Relaxed structures from a DFT study of SiH2Cl2 adsorbed on Si-terminated Mo5Si3(110)

They can include metastable forms and reference structures, such as a clean host or a free molecule. Learned potentials proposed many of the starting structures, and made any amorphous part.

A slab (Cl2H2Mo30Si25), relaxed in rev-vdW-DF2 with the first 21 atoms held:
59
Lattice="10.0396 0 0 -0.743 10.012 0 0 0 22.5" pbc="T T F"
Si 9.141 0.834 6
Si 7.344 2.503 6
Si 5.547 4.172 6
Si 3.75 5.84 6
Si 1.953 7.509 6
Si 0.156 9.178 6
Mo 6.842 0.161 7.01
Mo 1.4 1.508 7.01
Mo 3.248 3.498 7.01
Mo 7.846 4.845 7.01
Mo -0.346 6.835 7.01
Mo 4.251 8.183 7.01
Si 4.121 0.834 7.129
Si 0.527 4.172 7.129
Si 6.973 7.509 7.129
Mo 8.93 2.409 8.058
Mo 5.758 2.597 8.058
Mo 5.335 5.746 8.058
Mo 2.164 5.935 8.058
Mo 1.741 9.083 8.058
Mo 8.61 9.272 8.058
Mo 5.004 0.012 9.412
Si 0.79 0.843 9.397
Si 7.472 0.83 9.374
Si 3.859 4.163 9.397
Si 7.215 4.176 9.374
Mo -0.356 4.994 9.412
Mo 7.858 6.692 9.425
Si 0.286 7.51 9.377
Si 3.62 7.508 9.377
Mo 6.087 8.326 9.425
Mo 3.24 1.663 9.461
Mo 1.408 3.343 9.462
Mo 8.947 2.412 10.732
Mo 5.74 2.594 10.732
Mo 5.336 5.746 10.717
Mo 2.179 5.897 10.746
Mo 1.726 9.121 10.746
Mo 8.609 9.273 10.717
Mo 6.801 0.146 11.713
Mo 7.886 4.86 11.713
Mo -0.349 6.805 11.717
Mo 4.254 8.213 11.717
Si 4.139 0.807 11.802
Si 0.509 4.199 11.802
Si 6.973 7.509 11.827
Mo 1.332 1.486 11.943
Mo 3.316 3.52 11.943
Si 7.344 2.503 12.729
Si 1.953 7.509 12.733
Si 9.048 0.767 12.776
Si 5.639 4.239 12.776
Si 3.784 5.915 12.798
Si 0.122 9.104 12.798
H 0.873 1.684 13.661
H 3.766 3.326 13.664
Si 2.321 2.503 14.028
Cl 3.299 1.192 15.313
Cl 1.341 3.818 15.307

A slab (Cl2H2Mo30Si25), relaxed in rev-vdW-DF2 with the first 21 atoms held:
59
Lattice="10.0396 0 0 -0.743 10.012 0 0 0 22.5" pbc="T T F"
Si 9.141 0.834 6
Si 7.344 2.503 6
Si 5.547 4.172 6
Si 3.75 5.84 6
Si 1.953 7.509 6
Si 0.156 9.178 6
Mo 6.842 0.161 7.01
Mo 1.4 1.508 7.01
Mo 3.248 3.498 7.01
Mo 7.846 4.845 7.01
Mo -0.346 6.835 7.01
Mo 4.251 8.183 7.01
Si 4.121 0.834 7.129
Si 0.527 4.172 7.129
Si 6.973 7.509 7.129
Mo 8.93 2.409 8.058
Mo 5.758 2.597 8.058
Mo 5.335 5.746 8.058
Mo 2.164 5.935 8.058
Mo 1.741 9.083 8.058
Mo 8.61 9.272 8.058
Mo 5.002 0.011 9.412
Si 0.781 0.845 9.411
Si 7.47 0.835 9.377
Si 3.86 4.153 9.391
Si 7.228 4.162 9.378
Mo -0.358 4.986 9.422
Mo 7.853 6.682 9.425
Si 0.277 7.513 9.377
Si 3.621 7.512 9.375
Mo 6.086 8.326 9.423
Mo 3.227 1.649 9.452
Mo 1.408 3.342 9.456
Mo 5.74 2.603 10.728
Mo 5.335 5.737 10.715
Mo 2.161 5.921 10.721
Mo 8.589 9.251 10.701
Mo 8.965 2.393 10.759
Mo 1.726 9.113 10.76
Mo 6.797 0.139 11.715
Mo 7.869 4.849 11.728
Mo -0.367 6.774 11.714
Mo 4.258 8.219 11.715
Si 4.126 0.834 11.784
Si 0.528 4.162 11.811
Si 6.965 7.5 11.831
Mo 1.355 1.439 11.94
Mo 3.262 3.532 11.932
Si 7.327 2.49 12.742
Si 1.942 7.492 12.738
Si 9.052 0.749 12.786
Si 5.605 4.204 12.788
Si 3.787 5.926 12.752
Si 0.069 9.064 12.769
H 2.575 3.98 13.47
Si 3.602 2.658 14.234
H 4.558 1.55 14.549
Cl 1.7 1.607 14.542
Cl 3.709 3.877 15.931
